Relaxed surfaces of ScTaB4 (Pbam)

Miller indices refer to the conventional cell with roughly a = 6.0 Å, b = 11.7 Å, c = 3.4 Å. A slab's termination, or an adsorbate's site, needn't be the most stable one. Unless it was free, the lattice is the bulk crystal's, which may come from another functional.

A (211) slab (80 B, 20 Sc and 20 Ta atoms), relaxed in r2SCAN:
120
Lattice="9.2209 0 0 2.6206 11.8672 0 0 0 25.0846" pbc="T T F"
B 3.758 5.821 7.639
Ta 5.938 6.448 7.635
B 0.072 0.088 7.737
Ta 2.404 0.395 7.708
B 7.912 7.604 7.728
B 4.359 1.506 7.846
B 8.207 5.992 7.802
B 7.197 11.712 7.785
Sc 7.074 1.152 8.022
Sc 10.715 7.085 7.957
B 3.341 8.953 7.984
B 9.136 3.133 8.147
B 4.103 7.547 8.301
Ta 10.633 10.119 8.296
Sc 2.527 3.349 8.429
Ta 7.1 4.097 8.444
Sc 6.142 9.429 8.419
B 0.613 1.654 8.481
B 4.818 4.614 8.455
B 9.274 4.8 8.53
B 8.741 8.844 8.488
B 3.714 10.538 8.458
B 8.394 10.782 8.525
B 5.202 2.772 8.611
B 5.404 7.273 9.742
B 1.905 1.199 9.836
B 1.176 5.298 9.8
B 5.787 5.541 9.825
Ta 3.437 5.96 9.838
B 4.765 11.248 9.791
B 9.994 8.515 9.94
B 9.421 11.452 9.883
Ta 9.144 0.013 10.001
Sc 4.461 0.728 10.201
B 6.498 2.643 10.153
Sc 8.082 6.64 10.151
B 10.697 7.041 10.501
Sc 9.096 2.983 10.63
Sc 3.497 8.965 10.57
Ta 8.052 9.665 10.595
B 7.219 1.173 10.68
Ta 4.539 3.712 10.687
B 6.786 4.378 10.746
B 10.401 10.086 10.672
B 2.19 4.142 10.757
B 6.094 8.431 10.79
B 5.795 10.313 10.807
B 2.603 2.374 10.902
B 2.733 6.86 11.921
B 3.151 5.101 12.049
B 11.374 10.785 12.038
B 8.486 0.789 12.095
B 7.775 4.838 12.087
Ta 10.02 5.512 12.123
B 6.794 11.013 12.127
B 7.352 8.066 12.189
Ta 9.141 11.425 12.225
B 3.881 2.205 12.344
Sc 5.478 6.218 12.306
Sc 1.864 0.283 12.356
B 8.058 6.587 12.741
Sc 10.075 8.508 12.729
Sc 6.461 2.573 12.778
B 4.587 0.725 12.895
Ta 5.419 9.234 12.859
Ta 1.919 3.279 12.962
B 8.788 3.691 13.036
B 4.164 3.954 12.998
B 3.453 8.003 12.99
B 7.766 9.645 12.958
B 3.185 9.873 13.047
B 9.206 1.931 13.164
B 9.336 6.418 14.182
B 5.845 0.361 14.294
B 5.153 4.413 14.338
B 9.749 4.65 14.328
B 8.764 10.346 14.278
Ta 7.4 5.079 14.398
B 4.72 7.619 14.404
B 4.158 10.572 14.413
Sc 2.843 5.809 14.455
Ta 6.507 10.994 14.49
Sc 11.063 11.693 14.514
B 1.242 1.75 14.583
Sc 3.857 2.151 14.933
B 5.441 6.148 14.932
Sc 7.478 8.063 14.884
B 1.945 0.276 15.144
Ta 2.795 8.778 15.084
Ta 8.502 2.832 15.246
B 10.034 7.593 15.248
B 5.139 9.207 15.201
B 6.535 1.518 15.342
B 6.152 3.25 15.259
B 1.542 3.494 15.285
B 9.795 9.411 15.294
B 6.737 6.019 16.474
B 2.665 3.991 16.555
B 7.121 4.178 16.63
Ta 4.839 4.695 16.641
B 2.105 7.137 16.604
B 6.165 9.877 16.559
B 10.845 10.121 16.626
B 5.818 11.814 16.597
Sc 9.412 5.442 16.656
Sc 8.417 11.229 16.665
B 7.836 1.244 16.784
Ta 3.927 10.539 16.789
B 2.803 5.658 16.937
Sc 1.224 1.706 17.128
Sc 4.865 7.639 17.063
B 11.218 11.705 17.101
B 7.58 7.285 17.239
B 3.732 2.799 17.282
B 2.646 8.703 17.348
B 7.363 8.947 17.299
B 4.027 1.187 17.356
Ta 6.001 2.343 17.45
B 8.181 2.971 17.445
Ta 9.535 8.396 17.377

A (041) slab (80 B, 20 Sc and 20 Ta atoms), relaxed in r2SCAN:
120
Lattice="6.0577 0 0 0 18.1365 0 0 0 24.9355" pbc="T T F"
B 5.272 4.555 7.637
Ta 5.267 6.902 7.611
B 3.814 13.623 7.637
Ta 3.82 15.97 7.611
B 0.052 8.993 7.738
B 4.413 8.965 7.72
B 4.673 18.033 7.72
B 2.977 18.061 7.738
Sc 3.768 2.574 7.92
Sc 5.318 11.643 7.92
B 2.244 4.779 7.987
B 0.785 13.847 7.987
Ta 0.804 3.02 8.26
B 3.779 5.308 8.32
Ta 2.224 12.089 8.26
B 5.308 14.376 8.32
B 5.829 0.899 8.448
B 1.837 0.957 8.447
B 0.716 5.378 8.414
Sc 2.248 7.558 8.362
B 1.192 10.025 8.447
B 3.257 9.968 8.448
B 2.313 14.446 8.414
Sc 0.781 16.626 8.362
B 4.284 6.501 9.683
B 4.803 15.57 9.683
B 5.322 2.014 9.788
B 0.099 6.519 9.758
B 3.764 11.082 9.788
B 2.93 15.587 9.758
Ta 5.223 4.396 9.904
Ta 3.863 13.464 9.904
B 2.234 2.165 9.953
B 0.795 11.233 9.953
Sc 5.314 8.989 10.11
Sc 3.773 18.057 10.11
Ta 0.815 0.412 10.536
B 3.79 2.637 10.515
Sc 2.239 4.869 10.522
Ta 2.214 9.48 10.536
B 5.297 11.705 10.515
Sc 0.79 13.937 10.522
B 0.721 2.794 10.632
B 2.308 11.862 10.632
B 3.177 7.336 10.718
B 5.909 16.404 10.718
B 1.205 7.384 10.772
B 1.823 16.452 10.772
B 4.208 3.812 11.916
B 4.879 12.88 11.916
B 0.113 3.874 11.987
B 3.752 8.425 12.034
B 2.916 12.942 11.987
B 5.335 17.493 12.034
Ta 5.234 1.736 12.131
Ta 3.853 10.804 12.131
B 0.781 8.575 12.185
B 2.248 17.643 12.185
Sc 5.281 6.364 12.266
Sc 3.806 15.433 12.266
Sc 2.252 2.187 12.669
Sc 0.777 11.255 12.669
Ta 2.205 6.816 12.804
B 5.277 9.045 12.75
Ta 0.824 15.884 12.804
B 3.81 18.113 12.75
B 0.723 0.126 12.902
B 3.142 4.678 12.948
B 2.306 9.195 12.902
B 5.945 13.746 12.948
B 1.179 4.739 13.02
B 1.85 13.808 13.02
B 0.149 1.216 14.218
B 4.234 1.168 14.164
B 4.852 10.236 14.164
B 2.88 10.284 14.218
B 3.749 5.757 14.304
B 5.337 14.826 14.304
Sc 5.267 3.683 14.413
B 0.761 5.915 14.421
Ta 3.844 8.14 14.4
Sc 3.819 12.751 14.413
B 2.268 14.983 14.421
Ta 5.243 17.208 14.4
Sc 0.744 8.631 14.826
Sc 2.285 17.699 14.826
Ta 2.194 4.156 15.032
B 5.263 6.387 14.982
Ta 0.834 13.224 15.032
B 3.824 15.455 14.982
B 2.294 6.537 15.147
B 0.735 15.606 15.147
B 3.128 2.033 15.177
B 5.959 11.101 15.177
B 1.255 2.05 15.252
B 1.774 11.118 15.252
B 3.745 3.174 16.521
B 4.865 7.594 16.488
B 2.8 7.652 16.487
B 5.342 12.242 16.521
B 0.228 16.72 16.487
B 4.221 16.663 16.488
Sc 5.277 0.994 16.573
B 0.75 3.244 16.616
Sc 3.81 10.062 16.573
B 2.279 12.312 16.616
Ta 3.833 5.531 16.676
Ta 5.253 14.599 16.676
B 5.272 3.772 16.949
B 3.814 12.84 16.949
Sc 0.739 5.977 17.016
Sc 2.29 15.045 17.016
B 6.006 8.627 17.198
B 1.644 8.655 17.216
B 1.384 17.723 17.216
B 3.08 17.695 17.198
Ta 2.238 1.65 17.325
B 2.243 3.997 17.299
Ta 0.791 10.718 17.325
B 0.786 13.065 17.299

A (110) slab (32 B, 8 Sc and 8 Ta atoms), relaxed in r2SCAN:
48
Lattice="3.476 0 0 0 13.1267 0 0 0 25.7351" pbc="T T F"
Sc 0 7.437 7.904
B 1.738 1.224 8.091
B 1.738 2.812 8.211
B 1.738 9.174 8.361
Ta 0 4.519 8.813
B 1.738 12.973 9.052
B 1.738 10.951 9.162
B 1.738 6.226 9.275
Sc 0 1.586 9.546
B 1.738 7.908 9.668
Ta 0 9.481 9.766
B 1.738 3.262 9.885
Ta 0 12.045 10.341
B 1.738 5 10.473
B 1.738 0.402 10.923
B 1.738 10.569 11.047
B 1.738 2.111 11.312
Sc 0 6.771 11.319
B 1.738 8.774 11.304
Ta 0 3.699 11.412
B 1.738 12.088 12.004
B 1.738 4.915 12.351
Sc 0 0.915 12.839
B 1.738 3.086 12.864
B 1.738 8.096 12.871
Sc 0 10.267 12.896
B 1.738 6.267 13.384
B 1.738 12.221 13.731
Ta 0 7.483 14.323
B 1.738 2.408 14.431
Sc 0 4.411 14.416
B 1.738 9.071 14.423
B 1.738 0.613 14.688
B 1.738 10.78 14.812
B 1.738 6.182 15.262
Ta 0 12.264 15.394
B 1.738 7.92 15.85
Ta 0 1.701 15.969
B 1.738 3.274 16.067
Sc 0 9.596 16.189
B 1.738 4.956 16.46
B 1.738 0.231 16.573
B 1.738 11.336 16.683
Ta 0 6.663 16.922
B 1.738 2.008 17.374
B 1.738 8.37 17.524
B 1.738 9.958 17.644
Sc 0 3.745 17.831

A (121) slab (64 B, 16 Sc and 16 Ta atoms), relaxed in r2SCAN with the first 33 atoms held:
96
Lattice="6.9842 0 0 3.4599 13.1139 0 0 0 25.5985" pbc="T T F"
B 2.737 3.73 11.034
B 6.384 8.272 11.229
Ta 5.976 13.025 11.17
B 7.648 6.866 11.318
Ta 1.072 2.113 11.377
B 4.311 11.407 11.513
B 5.962 1.147 11.779
Ta 5.429 6.156 11.773
B 3.757 13.063 12.012
B 3.689 4.66 12.13
Sc 8.536 11.712 12.144
B 6.938 9.635 12.293
B 1.984 7.367 12.43
Sc 4.179 8.944 12.408
B 5.986 11.068 12.419
B 6.316 2.684 12.805
Sc 8.123 4.808 12.816
B 3.334 6.385 12.794
B 5.364 4.116 12.931
Sc 3.766 2.039 13.079
B 8.613 9.091 13.094
B 1.561 0.688 13.212
B 6.341 12.605 13.444
Ta 6.874 7.596 13.451
B 1.007 2.344 13.711
Ta 4.247 11.639 13.847
B 4.654 6.886 13.906
B 5.919 5.48 13.995
Ta 6.326 0.727 14.054
B 9.565 10.021 14.19
Ta 3.699 4.77 14.45
B 7.692 12.874 14.457
B 9.011 11.677 14.69
Sc 4.402 7.46 7.717
B 2.877 5.467 7.754
B 1.967 6.796 7.879
Sc 7.271 4.821 7.951
B 4.979 3.354 8.097
Ta 3.194 10.367 8.104
B 4.871 11.786 8.094
B 6.207 2.311 8.343
B 4.439 4.99 8.359
Ta 4.244 1.192 8.494
B 2.31 8.311 8.571
B 8.094 9.651 8.649
Ta 2.765 3.456 8.717
B 5.969 12.749 8.858
B 0.704 2.549 9.072
Ta 7.156 7.561 9.059
B 2.058 1.338 9.297
B 5.459 6.005 9.414
Sc 6.818 0.037 9.533
B 8.727 11.042 9.646
B 3.699 8.783 9.741
Sc 5.904 10.335 9.719
B 7.759 12.449 9.826
B 5.05 7.773 10.101
B 1.087 4.078 10.185
Sc 2.878 6.22 10.226
B 7.108 5.513 10.294
B 3.375 10.473 10.412
B 3.3 2.052 10.517
Sc 5.461 3.444 10.498
B 4.617 0.882 10.762
Ta 8.602 8.987 10.772
Sc 6.844 10.297 14.726
B 1.967 3.252 14.853
B 5.188 8.251 14.922
Sc 2.421 7.54 15.005
B 4.233 9.681 15.042
B 7.258 5.973 15.103
B 4.55 1.303 15.409
Sc 6.365 3.376 15.376
B 3.643 2.731 15.54
B 1.639 4.954 15.463
Sc 1.974 0.63 15.697
B 6.833 7.738 15.83
B 10.237 12.406 15.928
Ta 5.138 6.216 16.172
B 4.6 11.199 16.153
B 6.35 0.994 16.356
Ta 9.515 10.283 16.519
B 2.971 5.429 16.614
B 4.258 4.112 16.653
Ta 8.048 12.56 16.724
B 7.832 8.788 16.802
B 6.08 11.466 16.877
B 7.31 10.413 17.108
B 7.337 2.014 17.235
Ta 2.114 3.334 17.161
Sc 5.012 8.927 17.284
B 3.276 6.919 17.352
B 2.419 8.26 17.441
B 5.696 4.47 17.521
Sc 7.738 6.036 17.529
B 7.052 3.639 17.789
